Relaxed surfaces of Hf9SbTe17 (P3m1)

Miller indices refer to the conventional cell with roughly a = 11.9 Å, c = 6.9 Å. A slab's termination, or an adsorbate's site, needn't be the most stable one. Unless it was free, the lattice is the bulk crystal's, which may come from another functional.

A (0001) slab (18 Hf, 2 Sb and 34 Te atoms), relaxed in r2SCAN with the first 18 atoms held:
54
Lattice="11.9626 0 0 -5.9813 10.3599 0 0 0 25.5388" pbc="T T F"
Te 3.986 0.006 11.008
Te 7.977 0.006 11.008
Te 1.998 3.449 11.008
Te 9.965 3.449 11.008
Te 5.981 3.453 10.996
Te 0 6.907 11.011
Te 3.994 6.905 11.008
Te 7.969 6.905 11.008
Sb 0 0 11.056
Te 5.981 1.148 14.497
Te 1.998 1.154 14.483
Te 9.964 1.154 14.483
Te 0 4.59 14.512
Te 3.985 4.606 14.497
Te 7.978 4.606 14.497
Te -2.006 8.065 14.512
Te 2.006 8.065 14.512
Te 5.981 8.052 14.483
Te 5.981 1.148 7.51
Te 2.004 1.157 7.497
Te 9.959 1.157 7.497
Te 0 4.589 7.525
Te 3.985 4.606 7.51
Te 7.978 4.606 7.51
Te 5.981 8.046 7.497
Te -2.007 8.065 7.525
Te 2.007 8.065 7.525
Hf 0 2.248 9.285
Hf 3.981 2.298 9.258
Hf 7.982 2.298 9.258
Hf -1.992 5.756 9.259
Hf 1.992 5.756 9.259
Hf 5.981 5.763 9.258
Hf -4.035 9.236 9.285
Hf 0 9.207 9.259
Hf 4.035 9.236 9.285
Hf 3.979 2.297 16.241
Hf 7.984 2.297 16.241
Hf -1.994 5.756 16.243
Hf 1.994 5.756 16.243
Hf 5.981 5.765 16.241
Hf 0 9.209 16.243
Hf 0 2.247 16.269
Hf -4.035 9.236 16.269
Hf 4.035 9.236 16.269
Sb 0 0 18.042
Te 3.985 0.006 17.995
Te 7.978 0.006 17.995
Te 1.998 3.448 17.995
Te 9.965 3.448 17.995
Te 5.981 3.453 17.981
Te 0 6.907 17.995
Te 3.994 6.906 17.995
Te 7.968 6.906 17.995
